Relaxed crystal structures

AgAs4O6Br (R3m), relaxed in rev-vdW-DF2:
{"group": "R3m", "cell": {"a": 5.368, "c": 25.389}, "sites": [["Ag", "3a", 0, 0, 0.1394], ["As", "3a", 0, 0, 0.0415], ["As", "3a", 0, 0, 0.7118], ["As", "3a", 0, 0, 0.8704], ["As", "3a", 0, 0, 0.5371], ["O", "9b", 0.8328, 0.1672, 0.0068], ["O", "9b", 0.4998, 0.5002, 0.1632], ["Br", "3a", 0, 0, 0.2469]]}

As2O3 (R3m), relaxed in rev-vdW-DF2:
{"group": "R3m", "cell": {"a": 5.362, "c": 10.927}, "sites": [["As", "3a", 0, 0, 0.0824], ["As", "3a", 0, 0, 0.7487], ["O", "9b", 0.8336, 0.1664, -0.0065]]}

NaAs4O6Br (P6mm), relaxed in rev-vdW-DF2:
{"group": "P6mm", "cell": {"a": 5.328, "c": 8.998}, "sites": [["Na", "1a", 0, 0, 0.954], ["As", "2b", "1/3", "2/3", 0.1219], ["As", "2b", "1/3", "2/3", 0.628], ["O", "3c", 0.5, 0, 0.0055], ["O", "3c", 0.5, 0, 0.5236], ["Br", "1a", 0, 0, 0.2594]]}

TlAs4O6F (P1), relaxed in rev-vdW-DF2:
{"group": "P1", "cell": {"a": 7.921, "b": 6.928, "c": 4.529, "alpha": 103.67, "beta": 90.74, "gamma": 73.56}, "sites": [["Tl", "1a", 0.011, 0.844, 0.461], ["As", "1a", 0.2301, 0.2423, 0.0716], ["As", "1a", 0.5165, 0.2278, 0.5786], ["As", "1a", 0.5656, 0.7211, 0.3596], ["As", "1a", 0.8433, 0.5011, 0.7988], ["O", "1a", 0.4444, 0.2539, 0.1989], ["O", "1a", 0.2966, 0.2127, 0.6823], ["O", "1a", 0.6393, 0.9614, 0.4882], ["O", "1a", 0.7761, 0.5498, 0.4177], ["O", "1a", 0.6204, 0.6726, 0.9629], ["O", "1a", 0.9764, 0.6599, 0.8914], ["F", "1a", 0.2618, 0.9687, 1.0346]]}

TlAs4O6F (P1), relaxed in rev-vdW-DF2:
{"group": "P1", "cell": {"a": 4.493, "b": 4.549, "c": 11.656, "alpha": 80.18, "beta": 101.15, "gamma": 106.71}, "sites": [["Tl", "1a", 0.755, 0.813, 0.495], ["As", "1a", 0.1756, 0.527, 0.2334], ["As", "1a", 0.8088, 0.9904, 0.0731], ["As", "1a", 0.96, 0.7984, 0.8481], ["As", "1a", 0.4867, 0.1832, 0.6951], ["O", "1a", 0.9081, 0.3898, 0.1052], ["O", "1a", 0.1039, 0.9006, 0.2018], ["O", "1a", 0.0554, 0.0699, -0.037], ["O", "1a", 0.3545, 0.8767, 0.82], ["O", "1a", 0.8684, 0.0721, 0.7229], ["O", "1a", 0.3286, 1.0033, 0.5711], ["F", "1a", -0.1073, 0.3665, 0.3354]]}

CsAs4O6F (P1), relaxed in rev-vdW-DF2:
{"group": "P1", "cell": {"a": 4.693, "b": 4.592, "c": 11.053, "alpha": 73.97, "beta": 98.41, "gamma": 94.93}, "sites": [["Cs", "1a", 0.708, 0.763, 0.4815], ["As", "1a", 0.1379, 0.3774, 0.2533], ["As", "1a", 1.2042, 1.019, 0.0518], ["As", "1a", 0.7732, 0.7752, 0.8428], ["As", "1a", 0.2617, 0.2027, 0.6829], ["O", "1a", 1.1293, 0.3652, 0.0915], ["O", "1a", 0.1289, 0.7804, 0.2147], ["O", "1a", -0.1441, -0.0107, 0.9667], ["O", "1a", 0.3978, 0.8475, 0.8068], ["O", "1a", 0.8774, 0.0761, 0.7095], ["O", "1a", 0.2582, 1.1299, 0.5403], ["F", "1a", 0.5354, 0.3634, 0.2864]]}

TlAs4O6F (P1), relaxed in rev-vdW-DF2:
{"group": "P1", "cell": {"a": 4.592, "b": 4.562, "c": 11.189, "alpha": 72.35, "beta": 100.39, "gamma": 101.25}, "sites": [["Tl", "1a", 0.708, 0.763, 0.4815], ["As", "1a", 0.1928, 0.3271, 0.2386], ["As", "1a", 1.2788, 0.9935, 0.0374], ["As", "1a", 0.7992, 0.695, 0.839], ["As", "1a", 0.3141, 0.1169, 0.6686], ["O", "1a", 1.2022, 0.3294, 0.0778], ["O", "1a", 0.2044, 0.7383, 0.1979], ["O", "1a", -0.0867, -0.0704, 0.9533], ["O", "1a", 0.4183, 0.7688, 0.8018], ["O", "1a", 0.9131, -0.0023, 0.6985], ["O", "1a", 0.2776, 0.9955, 0.5352], ["F", "1a", 0.5993, 0.3305, 0.2835]]}

RbAs4O6F (P1), relaxed in rev-vdW-DF2:
{"group": "P1", "cell": {"a": 4.678, "b": 4.532, "c": 11.031, "alpha": 72.26, "beta": 101.27, "gamma": 101.2}, "sites": [["Rb", "1a", 0.708, 0.763, 0.4815], ["As", "1a", 0.1968, 0.3528, 0.2514], ["As", "1a", 0.2758, 0.0198, 0.0468], ["As", "1a", 0.7901, 0.726, 0.846], ["As", "1a", 0.3027, 0.1601, 0.6793], ["O", "1a", 0.2164, 0.3637, 0.0888], ["O", "1a", 0.2158, 0.7675, 0.214], ["O", "1a", 0.9104, 0.9545, 0.9673], ["O", "1a", 0.4166, 0.801, 0.8098], ["O", "1a", 0.908, 0.0292, 0.7069], ["O", "1a", 0.2799, 0.0744, 0.538], ["F", "1a", 0.5975, 0.3557, 0.3035]]}

CsAs4O6F (Amm2), relaxed in rev-vdW-DF2:
{"group": "Amm2", "cell": {"a": 9.438, "b": 5.291, "c": 9.275}, "sites": [["Cs", "2a", 0, 0, 0], ["As", "4c", 0.315, 0, 0.3337], ["As", "4c", 0.3112, 0, 0.6617], ["O", "4c", 0.203, 0, 0.501], ["O", "8f", 0.2106, 0.2497, 0.2511], ["F", "2b", 0.5, 0, 0.1261]]}

CsAs4O6F (P1), relaxed in rev-vdW-DF2:
{"group": "P1", "cell": {"a": 4.686, "b": 4.627, "c": 10.639, "alpha": 101.38, "beta": 92.78, "gamma": 96.27}, "sites": [["Cs", "1a", 0.79, 0.297, 0.523], ["As", "1a", 0.2525, 0.7001, 0.302], ["As", "1a", 0.2787, 0.1193, 0.0934], ["As", "1a", 0.8082, 0.7047, 0.8935], ["As", "1a", 0.3197, 0.9496, 0.7282], ["O", "1a", 0.2778, 0.7579, 0.1413], ["O", "1a", 0.1724, 0.3069, 0.2572], ["O", "1a", -0.0794, 0.0462, 0.0182], ["O", "1a", 0.4407, 0.7682, 0.8659], ["O", "1a", -0.0682, 0.849, 0.7563], ["O", "1a", 0.3409, 0.6976, 0.5909], ["F", "1a", 0.6462, 0.6993, 0.3289]]}

CsAs4O6F (Pm), relaxed in rev-vdW-DF2:
{"group": "Pm", "cell": {"a": 4.862, "b": 5.386, "c": 9.278, "beta": 79.7}, "sites": [["Cs", "1a", 0.508, 0, 0.302], ["As", "1b", 0.0357, 0.5, 0.0724], ["As", "1a", 0.298, 0, 0.926], ["As", "1a", 0.7786, 0, 0.6688], ["As", "1b", 1.0496, 0.5, 0.5349], ["O", "2c", 0.0331, 0.2455, -0.0538], ["O", "1a", 0.3867, 0, 0.7309], ["O", "2c", 0.7808, 0.2426, 0.5364], ["O", "1b", 1.1809, 0.5, 0.3533], ["F", "1b", 0.4164, 0.5, 0.0572]]}

CsAs4O6F (P1), relaxed in r2SCAN+rVV10:
{"group": "P1", "cell": {"a": 4.658, "b": 4.561, "c": 10.872, "alpha": 73.03, "beta": 98.37, "gamma": 96.84}, "sites": [["Cs", "1a", 0.708, 0.763, 0.4815], ["As", "1a", 0.1333, 0.3784, 0.2544], ["As", "1a", 0.1978, 0.0318, 0.0502], ["As", "1a", 0.7582, 0.7675, 0.8461], ["As", "1a", 0.2626, 0.2015, 0.6873], ["O", "1a", 0.1154, 0.3665, 0.0916], ["O", "1a", 0.1358, 0.7823, 0.2151], ["O", "1a", 0.8481, 0.9734, 0.971], ["O", "1a", 0.3881, 0.8464, 0.8101], ["O", "1a", 0.8776, 0.0716, 0.7128], ["O", "1a", 0.2644, 0.1342, 0.5431], ["F", "1a", 0.5249, 0.3683, 0.2829]]}

CsAs4O6F (P1), relaxed in rev-vdW-DF2:
{"group": "P1", "cell": {"a": 4.59, "b": 4.917, "c": 10.052, "alpha": 94.9, "beta": 97.03, "gamma": 98.38}, "sites": [["Cs", "1a", 0.79, 0.297, 0.523], ["As", "1a", 0.1351, 0.7793, 0.3021], ["As", "1a", 0.433, 0.2831, 0.1545], ["As", "1a", 0.9428, 0.8266, 0.9697], ["As", "1a", 0.3931, 0.8775, 0.7517], ["O", "1a", 0.4705, 0.9754, 0.2335], ["O", "1a", 0.285, 0.4444, 0.295], ["O", "1a", 0.0707, 0.1731, 0.0424], ["O", "1a", 0.5586, 0.8801, 0.9258], ["O", "1a", 0.0249, 0.8709, 0.7923], ["F", "1a", 0.3705, 0.5013, 0.7166], ["O", "1a", 0.209, 0.8626, 0.4712]]}
